Relaxed point defects in SbB3O6 (C2)

Each is one defect in a periodic cell, named by the atoms that it adds and removes. Nearby atoms may have rearranged, and its site needn't be the most stable one. Unless it was free, the lattice is the bulk crystal's, which may come from another functional.

O in place of one B atom (B23O49Sb8, charge -2, atomic moments summing to 0.8 μB), loosely relaxed in r2SCAN:
80
Lattice="-5.4426 -5.0161 -6.1398 -5.4426 5.0161 -6.1398 8.8008 -5.0161 -6.2543" pbc="T T T"
O -0.33 -4.842 -15.003
O 0.998 -7.881 -14.339
O -2.561 -5.375 -14.305
O 1.083 -2.965 -14.259
B -1.366 -4.637 -14.194
O -6.2 -2.82 -14.248
B -5.09 -1.967 -14.167
O 2.193 -6.387 -13.091
O -1.395 -3.813 -13.103
O 2.235 -1.35 -13.106
O -5.066 -1.268 -13.003
Sb -0.137 -7.433 -12.413
Sb -3.758 -4.913 -12.415
Sb -0.117 -2.444 -12.448
Sb -7.35 -2.401 -12.329
O 1.072 -3.781 -11.666
O -2.59 -1.302 -11.646
B 4.595 -2.015 -10.559
B 1.018 0.438 -10.565
B 1.074 -4.525 -10.526
O -1.352 -2.883 -10.49
B -2.482 -2.071 -10.524
O 2.139 -0.386 -10.492
O 3.164 -7.949 -10.426
O 2.197 -5.356 -10.427
O -4.913 -0.551 -10.421
B -6.06 0.295 -10.423
O 0.111 -4.593 -9.596
O 3.627 -2.104 -9.643
O -3.381 -2.166 -9.525
O 0.137 0.508 -9.548
O 3.546 -7.13 -9.438
B 6.057 -3.778 -9.346
B -1.002 -3.731 -9.264
B 2.498 -1.263 -9.329
O -6.853 0.224 -9.341
B -1.032 1.307 -9.304
B 2.422 -6.17 -9.227
B -4.52 -1.37 -9.23
B -8.038 1.053 -9.182
O -2.16 0.449 -9.06
O 1.271 -6.987 -8.982
O 4.922 -4.583 -9.008
O 1.385 -2.085 -9.006
O -2.14 -4.587 -8.946
O -5.628 -2.226 -8.879
O -0.684 -2.844 -8.164
O -4.207 -0.365 -8.161
O -4.222 -5.388 -8.094
O 2.83 -5.314 -8.109
B 3.946 -4.469 -8.087
B 0.414 -2.044 -8.058
B -3.099 0.476 -8.104
B -3.093 -4.519 -8.006
B -6.623 -2.093 -7.982
B -6.617 2.918 -7.989
O 3.945 -3.631 -7.012
O -3.089 1.236 -6.966
O -3.167 -3.809 -6.853
O 0.49 -1.284 -6.917
Sb -5.386 -4.878 -6.194
Sb 1.542 -4.905 -6.062
Sb -5.239 -0.075 -6.135
Sb -2.229 -2.404 -5.725
O 6.325 -3.971 -5.643
O -4.05 -1.439 -5.641
O 2.958 -1.195 -5.503
O -0.688 1.237 -5.477
O -0.691 -4.027 -5.425
O -4.178 3.794 -5.414
B 2.958 -1.971 -4.383
O 4.089 -2.8 -4.313
O 0.505 -0.306 -4.267
B -0.65 0.48 -4.338
O -3.091 2.14 -4.26
O -2.97 -3.245 -4.165
O 1.986 -2.066 -3.464
O -1.614 0.402 -3.403
B 0.853 -1.235 -3.132
O -0.27 -2.088 -2.846

O in place of one Sb atom (B24O49Sb7, charge +1), loosely relaxed in r2SCAN:
80
Lattice="-5.4426 -5.0161 -6.1398 -5.4426 5.0161 -6.1398 8.8008 -5.0161 -6.2543" pbc="T T T"
O -0.413 -4.592 -15.049
O 0.925 -7.917 -14.376
O -6.175 -2.905 -14.298
O -2.53 -5.357 -14.198
B -1.411 -4.504 -14.161
O 1.046 -2.822 -14.234
B -5.014 -2.101 -14.221
O 2.103 -6.418 -13.116
O -5.011 -1.381 -13.055
O -1.456 -3.704 -13.047
O 2.287 -1.572 -12.848
Sb -7.32 -2.451 -12.476
Sb -0.168 -7.513 -12.436
Sb -3.763 -4.875 -12.337
Sb -0.218 -2.449 -12.2
O 0.966 -3.928 -11.646
O -2.526 -1.371 -11.624
B 4.492 -2.112 -10.608
B 4.611 -7.137 -10.52
O 2.171 -5.47 -10.468
B 1.048 -4.625 -10.475
B -2.519 -2.098 -10.462
B 1.055 0.519 -10.535
O -1.354 -2.894 -10.385
O -4.945 -0.428 -10.409
B -6.053 0.436 -10.423
O 2.177 -0.212 -10.305
O 0.006 0.407 -9.673
O 3.666 -7.176 -9.577
O 3.612 -1.998 -9.643
O 0.168 -4.597 -9.464
O -3.486 -2.181 -9.547
O -6.943 0.443 -9.418
B -1.107 1.225 -9.374
B 2.526 -6.355 -9.297
B -4.621 -1.345 -9.252
B 2.481 -1.152 -9.274
B -0.985 -3.784 -9.172
O 4.85 -4.573 -9.129
O -2.262 0.416 -9.077
B -8.098 1.256 -9.134
O 1.389 -7.192 -9.004
O -5.764 -2.162 -8.972
O 1.379 -2.03 -8.951
O -2.099 -4.604 -8.872
O -4.258 -5.247 -8.226
O 2.851 -5.444 -8.136
B 3.959 -4.583 -8.124
O -0.681 -2.839 -8.056
O -4.263 -0.459 -8.085
B -3.141 0.385 -8.066
B -3.143 -4.501 -8.004
B -6.707 -2.127 -8.027
B 0.425 -1.984 -8.014
B -6.587 2.92 -7.945
O 4.005 -3.854 -6.966
O 0.425 -1.21 -6.883
O -3.047 1.079 -6.893
O -3.143 -3.783 -6.836
Sb 1.67 -5.004 -6.202
Sb -1.912 -2.488 -6.106
Sb -5.441 -0.06 -6.147
O -5.446 4.228 -6.143
O -4.416 3.378 -5.722
O 6.505 -3.784 -5.566
O 2.967 -1.181 -5.494
O -0.62 1.321 -5.49
O -0.656 -3.855 -5.442
O -4.196 -1.4 -5.432
B 2.941 -1.974 -4.377
B -0.672 0.512 -4.379
O 4.042 -2.837 -4.346
O 0.454 -0.327 -4.338
O -3.136 2.189 -4.315
O -3.016 -2.89 -4.17
O 1.979 -2.036 -3.45
O -1.684 0.408 -3.506
B -2.793 1.248 -3.16
B 0.877 -1.156 -3.129
O -0.253 -2.004 -2.763

O in place of one Sb atom (B24O49Sb7, charge -1), loosely relaxed in r2SCAN:
80
Lattice="-5.4426 -5.0161 -6.1398 -5.4426 5.0161 -6.1398 8.8008 -5.0161 -6.2543" pbc="T T T"
B 0.689 -3.77 -15.395
O -0.406 -4.623 -15.047
O 0.957 -7.932 -14.373
O -6.186 -2.881 -14.289
O -2.508 -5.382 -14.174
O 1.034 -2.84 -14.244
B -5.027 -2.086 -14.207
B -1.395 -4.533 -14.146
O 2.154 -6.432 -13.123
O -4.996 -1.352 -13.053
O -1.423 -3.713 -13.049
O 2.284 -1.672 -12.82
Sb -0.181 -7.461 -12.41
Sb -7.352 -2.43 -12.434
Sb -3.761 -4.87 -12.338
Sb -0.176 -2.422 -12.248
O 0.969 -3.925 -11.658
O -2.537 -1.348 -11.63
B 4.492 -2.121 -10.633
B 4.597 -7.146 -10.516
O 2.173 -5.463 -10.461
B 1.053 -4.612 -10.486
B -2.506 -2.085 -10.478
B 1.049 0.518 -10.501
O -1.344 -2.874 -10.392
O -4.94 -0.412 -10.41
B -6.062 0.44 -10.437
O 2.163 -0.202 -10.274
O 3.659 -7.172 -9.56
O -3.472 -2.163 -9.556
O 3.634 -1.989 -9.648
O -0.017 0.405 -9.65
O 0.179 -4.584 -9.475
O -6.95 0.438 -9.431
B -1.11 1.242 -9.358
B 2.52 -6.348 -9.288
B -4.611 -1.334 -9.258
B 2.496 -1.145 -9.279
B -0.98 -3.771 -9.186
O 4.856 -4.578 -9.114
O -2.271 0.431 -9.072
O 1.377 -7.175 -8.995
O -5.75 -2.158 -8.99
O 1.411 -2.062 -8.965
O -2.075 -4.606 -8.895
O -4.255 -5.212 -8.269
O 2.849 -5.427 -8.135
B 3.97 -4.576 -8.107
O -0.664 -2.831 -8.07
O -4.261 -0.452 -8.084
B -3.142 0.399 -8.057
B -3.141 -4.492 -8.043
B -6.683 -2.14 -8.03
B 0.453 -1.982 -8.038
B -6.582 2.902 -7.911
O 4.027 -3.861 -6.949
O -3.119 -3.755 -6.883
O 0.448 -1.196 -6.927
O -3.053 1.082 -6.883
Sb 1.681 -4.983 -6.2
Sb -1.91 -2.456 -6.129
Sb -5.446 -0.043 -6.149
O -5.442 4.181 -6.145
O -4.386 3.315 -5.731
O -0.673 -3.862 -5.455
O 6.471 -3.76 -5.521
O 2.901 -1.202 -5.48
O -0.664 1.301 -5.491
O -4.237 -1.4 -5.418
B 2.902 -1.982 -4.364
O 0.417 -0.371 -4.369
B -0.696 0.476 -4.398
O 4.019 -2.83 -4.331
O -3.12 2.173 -4.3
O -3.043 -2.906 -4.17
O -1.691 0.38 -3.502
O 1.951 -2.058 -3.43
B 0.861 -1.144 -3.121
B -2.779 1.24 -3.149
O -0.272 -1.994 -2.75

O in place of one Sb atom (B24O49Sb7, charge -3), loosely relaxed in r2SCAN:
80
Lattice="-5.4426 -5.0161 -6.1398 -5.4426 5.0161 -6.1398 8.8008 -5.0161 -6.2543" pbc="T T T"
B 0.581 -3.923 -15.51
O -0.568 -4.693 -15.2
O -6.035 -2.955 -14.396
O 0.966 -3.04 -14.388
O -2.623 -5.351 -14.251
B -4.979 -2.092 -14.257
O 0.921 -7.852 -14.226
B -1.454 -4.569 -14.194
O 2.021 -6.162 -13.054
O -1.303 -3.852 -13.062
O 1.942 -1.512 -13.06
O -5.001 -1.333 -13.116
O 2.587 -8.472 -12.619
Sb -0.25 -7.263 -12.591
Sb 0.069 -2.362 -12.527
Sb -3.874 -4.86 -12.341
Sb -3.82 -0.094 -12.203
O 1.343 -8.513 -11.777
O 1.133 -3.786 -11.627
O -2.638 -1.516 -11.593
B 1.256 0.56 -10.664
B 4.61 -7.14 -10.583
B 4.544 -2.129 -10.574
B 1.129 -4.524 -10.481
O 2.288 -5.321 -10.387
B -2.487 -2.185 -10.41
O 2.286 -0.243 -10.448
B -6.13 0.22 -10.433
O -1.342 -2.94 -10.333
O -5.057 -0.677 -10.335
O 0.077 0.52 -10.016
O 3.73 -7.107 -9.572
O 0.174 -4.64 -9.556
O 3.608 -2.079 -9.598
O -7.124 0.207 -9.548
O -3.399 -2.214 -9.415
B 2.497 -1.17 -9.353
B -0.999 1.315 -9.441
B 2.596 -6.28 -9.255
B -0.996 -3.845 -9.234
B 6.098 -3.805 -9.208
O 1.321 -1.999 -9.071
O -2.135 0.436 -9.101
O 1.473 -7.127 -9.02
B -4.569 -1.467 -9.046
O -2.078 -4.726 -8.919
O 4.979 -4.676 -8.91
O -5.532 -2.349 -8.49
O -4.217 -5.457 -8.199
B 0.421 -2.011 -8.081
O -4.182 -0.378 -8.093
B -3.058 0.482 -8.11
O 2.902 -5.426 -8.049
B -3.125 -4.677 -8.035
B 4.019 -4.598 -7.984
O -0.611 -2.963 -8.042
B -6.714 2.901 -7.98
B -6.5 -2.398 -7.487
O 0.389 -1.194 -6.984
O -3.061 1.236 -6.976
O -3.076 -3.937 -6.876
O 4.041 -3.796 -6.873
Sb -1.88 -2.607 -6.146
Sb -5.42 0.102 -6.114
Sb -2.217 2.713 -5.998
O 2.826 -1.204 -5.546
O -4.158 3.409 -5.538
O -0.629 -4.006 -5.415
O -4.203 -1.344 -5.449
O -0.804 1.288 -5.383
O 4.042 -2.733 -4.373
B 2.865 -1.999 -4.43
O -3.091 -3 -4.287
O 0.419 -0.364 -4.331
B -0.701 0.499 -4.29
O -3.097 2.039 -4.121
O 1.868 -2.185 -3.56
O -1.564 0.414 -3.257
B 0.807 -1.282 -3.122
O -0.348 -2.108 -2.821

O in place of one Sb atom (B24O49Sb7, charge -5), loosely relaxed in r2SCAN:
80
Lattice="-5.4426 -5.0161 -6.1398 -5.4426 5.0161 -6.1398 8.8008 -5.0161 -6.2543" pbc="T T T"
O -0.676 -4.651 -15.368
O 0.926 -3.054 -14.556
B -1.416 -4.662 -14.244
O -6.093 -2.835 -14.233
B -5.014 -1.992 -14.158
O 1.187 -8.065 -14.059
O 1.556 -5.72 -13.682
O -1.236 -3.926 -13.126
O 2.028 -1.694 -13.147
O -5.009 -1.14 -13.082
Sb 0.095 -2.363 -12.665
Sb 3.191 -5.117 -12.539
Sb 0.134 -7.617 -12.308
O 1.061 -3.667 -11.567
O -2.547 -1.166 -11.639
B -6.164 0.521 -10.634
B 4.642 -6.856 -10.527
B 0.986 -4.502 -10.505
B -2.534 -1.972 -10.528
O -4.991 -0.242 -10.501
O 2.09 -5.362 -10.416
O -1.433 -2.789 -10.423
B 4.646 -2.299 -10.4
B 1.101 0.191 -10.419
O 2.121 -0.697 -10.306
O -7.258 0.281 -9.912
O 3.652 -7.033 -9.618
O -0.037 -4.622 -9.641
O -3.549 -2.047 -9.644
B -8.319 1.119 -9.451
O 3.696 -2.318 -9.445
O 0.207 0.367 -9.401
B 2.525 -6.221 -9.276
B -1.151 -3.741 -9.342
B -4.677 -1.207 -9.305
B 2.54 -1.481 -9.2
B -0.937 1.214 -9.169
O -2.293 -4.575 -9.083
B 6.278 -3.943 -9.048
O -5.812 -1.962 -9.009
O 1.443 -7.092 -8.908
O -2.06 0.347 -8.851
O 1.468 -2.378 -8.766
O 5.172 -4.819 -8.697
O -4.252 -0.283 -8.19
O 2.895 -5.29 -8.121
B -3.179 -4.751 -8.06
O -0.76 -2.912 -8.124
B -6.679 2.745 -8.084
B 4.086 -4.561 -7.955
B 0.412 -2.168 -7.972
O 2.909 -0.521 -8.04
B -3.107 0.509 -8.019
B -6.541 -1.933 -7.766
O -3.073 -4.091 -6.863
O 4.057 -3.71 -6.895
O 0.414 -1.338 -6.887
O -3.163 1.302 -6.922
O -5.662 -2.088 -6.582
Sb -2.141 -2.495 -6.286
Sb 1.669 -4.831 -6.205
Sb 1.72 -0.039 -6.166
Sb -2.163 2.611 -5.846
O 6.437 -4.203 -5.488
O -0.66 -3.6 -5.522
O 2.986 -1.383 -5.47
O -0.812 1.044 -5.403
O -4.083 3.296 -5.337
O -3.958 -0.806 -5.086
O -3.195 -2.881 -4.4
B 2.994 -2.206 -4.373
O 0.524 -0.518 -4.308
B -0.62 0.322 -4.28
O 4.127 -2.994 -4.247
O -2.963 1.929 -3.944
O 1.962 -2.347 -3.53
O -1.408 0.271 -3.192
B 0.883 -1.456 -3.125
O -0.273 -2.299 -2.882
O 1.266 -0.645 -2.018

O in place of one Sb atom (B24O49Sb7, charge -2, atomic moments summing to 0.9 μB), loosely relaxed in r2SCAN:
80
Lattice="-5.4426 -5.0161 -6.1398 -5.4426 5.0161 -6.1398 8.8008 -5.0161 -6.2543" pbc="T T T"
O -1.518 -5.02 -17.802
O -0.513 -4.745 -15.188
O 0.966 -3.017 -14.425
O 1.003 -7.928 -14.326
O -6.19 -2.807 -14.266
O -2.605 -5.377 -14.247
B -1.425 -4.593 -14.204
B -5.022 -2.024 -14.192
O 2.129 -6.331 -13.127
O -1.308 -3.826 -13.102
O 2.069 -1.657 -13.036
O -4.979 -1.297 -13.038
Sb 0.097 -2.349 -12.555
Sb 3.325 -4.964 -12.353
Sb -3.723 -4.915 -12.377
Sb -7.328 -2.381 -12.371
Sb -0.132 -7.51 -12.334
O 1.068 -3.846 -11.666
O -2.531 -1.285 -11.606
B 4.55 -7.167 -10.581
O 2.161 -5.424 -10.459
B 1.032 -4.566 -10.514
B -2.475 -2.039 -10.461
B -6.104 0.415 -10.518
B 1 0.365 -10.486
O -1.363 -2.842 -10.355
B 4.617 -1.946 -10.449
O 1.958 -0.579 -10.362
O -4.943 -0.372 -10.423
O 3.643 -7.159 -9.589
O 0.095 -4.613 -9.566
O 3.645 -2.09 -9.566
O -7.082 0.285 -9.616
O -3.452 -2.074 -9.523
O 0.028 0.43 -9.531
B 2.521 -6.314 -9.292
B -1.064 -3.778 -9.265
B 2.448 -1.318 -9.254
B -8.218 1.115 -9.293
B -1.083 1.265 -9.289
B -4.594 -1.267 -9.245
O 4.914 -4.585 -9.083
O 1.374 -7.128 -8.985
O -2.166 -4.643 -8.982
O -5.726 -2.108 -8.958
O -2.232 0.456 -8.98
O 1.47 -2.283 -8.795
O -4.254 -5.433 -8.19
O 2.871 -5.402 -8.145
B -3.193 -4.596 -8.078
B 4.002 -4.571 -8.098
O -4.291 -0.339 -8.088
O -0.696 -2.917 -8.043
B -6.668 -2.084 -8.007
B 0.44 -2.101 -7.964
B -3.171 0.499 -8.029
B -6.663 2.848 -8.005
O -3.166 -3.784 -6.97
O 4.061 -3.863 -6.935
O 0.409 -1.227 -6.916
O -3.127 1.243 -6.882
Sb 1.706 -4.948 -6.167
Sb -1.949 -2.491 -6.223
O -0.686 -3.85 -5.511
O 6.478 -3.864 -5.473
O 2.909 -1.298 -5.542
O -0.668 1.279 -5.508
O -4.277 -1.37 -5.447
O -4.163 3.864 -5.362
B 2.892 -2.053 -4.406
B -0.66 0.476 -4.39
O -3.138 -2.992 -4.3
O 4.036 -2.87 -4.319
O 0.454 -0.355 -4.339
O -3.082 2.217 -4.241
O 1.909 -2.16 -3.515
O -1.645 0.403 -3.483
B 0.815 -1.261 -3.134
B -2.73 1.248 -3.115
O -0.333 -2.11 -2.874

O in place of one Sb atom (B24O49Sb7, charge -4, atomic moments summing to 0.8 μB), loosely relaxed in r2SCAN:
80
Lattice="-5.4426 -5.0161 -6.1398 -5.4426 5.0161 -6.1398 8.8008 -5.0161 -6.2543" pbc="T T T"
B 0.464 -3.857 -15.65
O -0.638 -4.677 -15.275
O 0.873 -2.983 -14.514
O -2.591 -5.469 -14.184
B -1.479 -4.602 -14.219
O -6.142 -2.776 -14.248
B -5.066 -1.928 -14.173
O 1.173 -8.077 -14.091
O -1.346 -3.804 -13.137
O 1.98 -1.619 -13.108
O -5.036 -1.109 -13.071
O 2.169 -6.284 -13.039
Sb 0.017 -2.295 -12.637
Sb 0.058 -7.517 -12.368
Sb 3.313 -4.826 -12.438
Sb -7.58 -2.366 -11.943
O 1 -3.742 -11.695
O -2.585 -1.147 -11.634
B 4.52 -6.966 -10.585
B 0.967 -4.481 -10.553
B -2.538 -1.917 -10.505
B -6.138 0.602 -10.532
O 2.131 -5.25 -10.413
O -1.428 -2.732 -10.423
B 4.624 -2.243 -10.396
O -4.971 -0.18 -10.435
B 1.138 0.37 -10.405
O 2.128 -0.559 -10.325
O -7.214 0.348 -9.773
O -0.054 -4.598 -9.693
O 3.579 -7.039 -9.631
O -3.514 -1.956 -9.575
O 3.662 -2.243 -9.451
O 0.16 0.424 -9.451
B -1.172 -3.728 -9.38
B 2.479 -6.176 -9.283
B -4.655 -1.129 -9.284
O -2.346 -4.525 -9.165
B 2.506 -1.382 -9.224
B -0.972 1.274 -9.195
B 6.238 -3.953 -9.074
O 1.354 -6.994 -8.966
O -5.829 -1.891 -9.038
O -5.746 2.713 -8.961
O 5.112 -4.82 -8.773
O 1.412 -2.283 -8.839
O -2.099 0.411 -8.849
O 2.872 -5.304 -8.108
B -3.08 -4.891 -8.067
O -0.757 -2.944 -8.127
O -4.282 -0.246 -8.103
B 4.076 -4.602 -7.952
B 0.379 -2.122 -8.007
B -3.106 0.532 -7.974
B -6.721 2.815 -8.04
B -6.27 -2.33 -7.738
O -5.17 -3.118 -7.33
O 0.335 -1.3 -6.92
O -2.734 -4.442 -6.81
O 4.106 -3.817 -6.848
O -3.149 1.266 -6.829
Sb -2.139 -2.653 -6.38
Sb 1.659 -4.808 -6.212
Sb 1.629 -0.018 -6.145
O 2.898 -1.392 -5.517
O 6.612 -3.838 -5.374
O -0.634 -3.516 -5.415
O -0.788 1.062 -5.374
O -4.187 -1.008 -5.304
O -4.081 3.349 -5.333
O -3.265 -2.918 -4.392
B 2.93 -2.217 -4.427
O 4.103 -2.94 -4.28
O 0.494 -0.539 -4.28
B -0.636 0.308 -4.266
O -3.008 1.933 -3.957
O 1.888 -2.427 -3.606
O -1.462 0.244 -3.207
B 0.869 -1.509 -3.126
O 1.362 -0.771 -2.013

B in place of one O atom (B25O47Sb8, charge +1), loosely relaxed in r2SCAN:
80
Lattice="-5.4426 -5.0161 -6.1398 -5.4426 5.0161 -6.1398 8.8008 -5.0161 -6.2543" pbc="T T T"
B 0.556 -3.727 -15.554
O -0.544 -4.597 -15.26
O -4.036 -2.137 -14.946
O 0.913 -2.829 -14.391
O 0.984 -7.897 -14.306
O -2.574 -5.409 -14.292
B -1.411 -4.625 -14.235
O -6.165 -2.856 -14.197
B -5.046 -2.033 -14.064
O 2.121 -6.189 -13.239
O 2.075 -1.261 -13.186
O -1.262 -4.019 -13.014
O -5.047 -1.236 -12.959
Sb -3.76 -4.992 -12.353
Sb -0.141 -2.54 -12.378
Sb -0.169 -7.419 -12.335
Sb -7.379 -2.454 -12.285
Sb -3.733 0.068 -12.223
O 1.26 -3.88 -11.66
O -2.516 -1.398 -11.653
B 3.556 -5.708 -11.145
B 4.561 -2.118 -10.562
B 1.198 -4.611 -10.52
B -2.496 -2.158 -10.519
O 2.194 -0.381 -10.487
B -6.08 0.509 -10.475
B 1.099 0.503 -10.5
B 4.444 -6.995 -10.355
O -1.354 -2.987 -10.444
O -4.943 -0.334 -10.361
O 2.372 -5.529 -10.345
O 0.221 -4.672 -9.62
O -3.478 -2.203 -9.602
O 3.643 -2.134 -9.591
O -7.106 0.461 -9.619
O 0.17 0.464 -9.535
B -0.979 -3.881 -9.297
B 6.083 -3.794 -9.315
B -4.588 -1.346 -9.276
B 2.518 -1.279 -9.319
O 3.704 -7.222 -9.234
B -0.991 1.255 -9.25
B 2.571 -6.409 -8.971
O -2.079 -4.75 -8.986
O 4.931 -4.626 -8.994
O -5.749 -2.128 -8.994
O 1.372 -2.108 -9.038
O -2.092 0.355 -8.97
O -4.22 -5.454 -8.121
B -3.053 -4.681 -8.053
O -0.655 -2.968 -8.125
B 0.447 -2.085 -8.077
B -6.705 -2.022 -8.05
O -4.14 -0.52 -8.076
B -6.744 3.018 -8.086
O 2.869 -5.367 -8.002
B 4.033 -4.558 -7.995
B -3.031 0.362 -8.028
O -3.008 -3.951 -6.894
O 4.096 -3.829 -6.856
O 0.425 -1.339 -6.931
O -3.117 1.132 -6.898
Sb -5.541 0.513 -6.741
Sb -1.85 -2.479 -6.284
Sb -5.433 -4.984 -6.177
O -0.583 -3.734 -5.463
O 6.551 -3.72 -5.474
O 2.887 -1.37 -5.523
O -0.69 1.185 -5.485
O -4.315 3.558 -5.505
B 2.91 -2.094 -4.362
O 4.082 -2.864 -4.261
O -3.222 -2.757 -4.301
O 0.505 -0.358 -4.297
B -0.646 0.454 -4.333
O -3.09 2.096 -4.235
O 1.923 -2.18 -3.456
O -1.589 0.392 -3.376
B 0.825 -1.297 -3.158
O -0.361 -2.064 -2.895

B in place of one O atom (B25O47Sb8, charge +3), loosely relaxed in r2SCAN:
80
Lattice="-5.4426 -5.0161 -6.1398 -5.4426 5.0161 -6.1398 8.8008 -5.0161 -6.2543" pbc="T T T"
B 0.485 -3.767 -15.606
O -0.69 -4.56 -15.399
O 0.869 -2.94 -14.399
B -1.475 -4.731 -14.326
O 1.083 -7.861 -14.191
O -6.045 -2.796 -14.123
B -5.014 -1.864 -14.135
O -1.434 -4.036 -13.152
O 2.085 -1.46 -13.134
O -4.974 -1.029 -13.079
O 2.273 -6.234 -13.036
Sb -0.309 -2.49 -12.568
Sb -7.219 -2.474 -12.164
Sb -0.086 -7.479 -12.116
O 1.002 -3.727 -11.674
O -2.63 -1.223 -11.638
B 4.627 -6.834 -10.621
B 4.643 -2.331 -10.622
B 0.871 -4.411 -10.55
O -1.485 -2.884 -10.502
B -2.565 -2.005 -10.517
B -6.193 0.502 -10.487
O 2.029 -0.712 -10.412
O -5.001 -0.285 -10.378
B 1.08 0.326 -10.386
O 2.215 -4.847 -9.972
O -0.158 -4.751 -9.797
O 3.47 -2.555 -9.85
O 3.592 -6.874 -9.703
O -7.205 0.38 -9.64
B 2.419 -6.253 -9.515
O -3.471 -2.019 -9.523
B -1.228 -3.861 -9.417
B 2.517 -1.462 -9.329
O 0.257 0.43 -9.336
B -4.6 -1.224 -9.228
O -2.381 -4.628 -9.098
B 6.228 -3.835 -9.131
B 2.76 -3.704 -9.087
B -0.898 1.244 -9.112
O 1.388 -6.915 -8.984
O -5.727 -2.012 -8.916
O -5.757 2.719 -8.944
O 1.612 -2.665 -8.831
O -2.014 0.384 -8.844
O 5.106 -4.625 -8.736
O -0.719 -3.075 -8.192
O 2.983 -0.727 -8.205
B -3.212 -4.664 -8.055
O -4.202 -0.262 -8.1
B 4.036 -4.151 -8.036
B 0.473 -2.437 -7.979
B -3.016 0.525 -7.992
B -6.747 2.842 -8.041
B -6.624 -1.988 -7.912
O -3.14 -3.956 -6.887
O 0.549 -1.615 -6.926
O -3.076 1.281 -6.857
O 4.093 -3.758 -6.743
Sb -5.296 0.281 -6.407
Sb -1.963 -2.477 -6.303
Sb -5.435 4.897 -6.212
Sb 1.651 -0.148 -6.127
Sb 1.575 -4.769 -5.915
O -0.685 -3.766 -5.486
O 6.562 -3.908 -5.355
O 2.959 -1.425 -5.405
O -4.129 -0.975 -5.417
O -0.657 1.025 -5.427
O -4.217 3.513 -5.418
O -3.144 -2.755 -4.32
B 2.984 -2.151 -4.252
O 0.498 -0.567 -4.263
B -0.597 0.329 -4.251
O 4.176 -2.901 -4.146
O -2.999 2.005 -4.136
O 1.983 -2.286 -3.362
O -1.436 0.375 -3.208
B 0.828 -1.473 -3.089
O 1.141 -0.545 -1.918

B in place of one O atom (B25O47Sb8, charge +5), loosely relaxed in r2SCAN:
80
Lattice="-5.4426 -5.0161 -6.1398 -5.4426 5.0161 -6.1398 8.8008 -5.0161 -6.2543" pbc="T T T"
B 0.499 -3.751 -15.558
O -0.691 -4.517 -15.352
O 0.873 -2.919 -14.353
O 1.024 -7.875 -14.276
B -1.42 -4.688 -14.25
O -6.042 -2.848 -14.139
B -5.035 -1.886 -14.148
O 2.171 -6.217 -13.073
O -1.333 -4.055 -13.051
O 2.073 -1.402 -13.125
O -5.049 -1.052 -13.1
Sb -0.294 -2.465 -12.532
Sb -7.188 -2.524 -12.249
Sb -3.952 0.221 -12.053
Sb -0.153 -7.347 -11.964
O -2.668 -1.234 -11.69
O 1.067 -3.652 -11.566
B 4.664 -2.382 -10.66
B 4.613 -6.854 -10.614
B 0.752 -4.413 -10.555
B -2.595 -2.01 -10.564
O -1.484 -2.864 -10.526
B -6.22 0.488 -10.468
O 2.126 -0.584 -10.394
O -5.041 -0.321 -10.391
B 1.1 0.393 -10.406
O -0.253 -4.822 -9.851
O 3.524 -2.568 -9.757
O 2.209 -4.749 -9.745
O 3.619 -6.81 -9.642
O -3.507 -2.06 -9.58
O -7.207 0.388 -9.594
B 2.484 -3.415 -9.462
B 2.449 -6.236 -9.415
B -1.285 -3.841 -9.432
O 0.27 0.403 -9.361
B -4.626 -1.272 -9.253
B 2.528 -1.264 -9.267
O -2.44 -4.586 -9.131
B -0.898 1.18 -9.115
O 1.373 -6.902 -9.002
O 1.568 -2.509 -8.896
O -5.755 -2.037 -8.913
O -2.008 0.324 -8.875
O -5.767 2.73 -8.927
O 5.231 -4.8 -8.784
O -0.727 -3.088 -8.23
B -3.228 -4.654 -8.059
O 3.01 -0.668 -8.135
O -4.205 -0.315 -8.127
B 0.385 -2.36 -8.002
B -3.009 0.456 -8.014
B -6.744 2.869 -8.015
B -6.684 -1.99 -7.94
B 4.744 -4.35 -7.71
O 0.514 -1.566 -6.952
O -3.142 -3.984 -6.87
O -3.055 1.195 -6.871
O 4.122 -3.792 -6.765
Sb -5.306 0.231 -6.478
Sb -2.011 -2.486 -6.245
Sb -5.381 4.917 -6.232
Sb 1.644 -0.149 -6.082
O -0.704 -3.782 -5.471
O -4.202 -1.078 -5.467
O -0.594 0.995 -5.489
O 6.516 -3.826 -5.367
O 2.931 -1.525 -5.427
O -4.251 3.458 -5.428
O -3.138 -2.748 -4.289
O 0.53 -0.6 -4.28
B -0.532 0.325 -4.301
B 2.942 -2.197 -4.239
O -3.016 1.901 -4.196
O 4.163 -2.926 -4.14
O 1.981 -2.308 -3.32
O -1.343 0.419 -3.244
B 0.826 -1.487 -3.069
B -2.467 1.213 -2.999
O 1.138 -0.548 -1.914
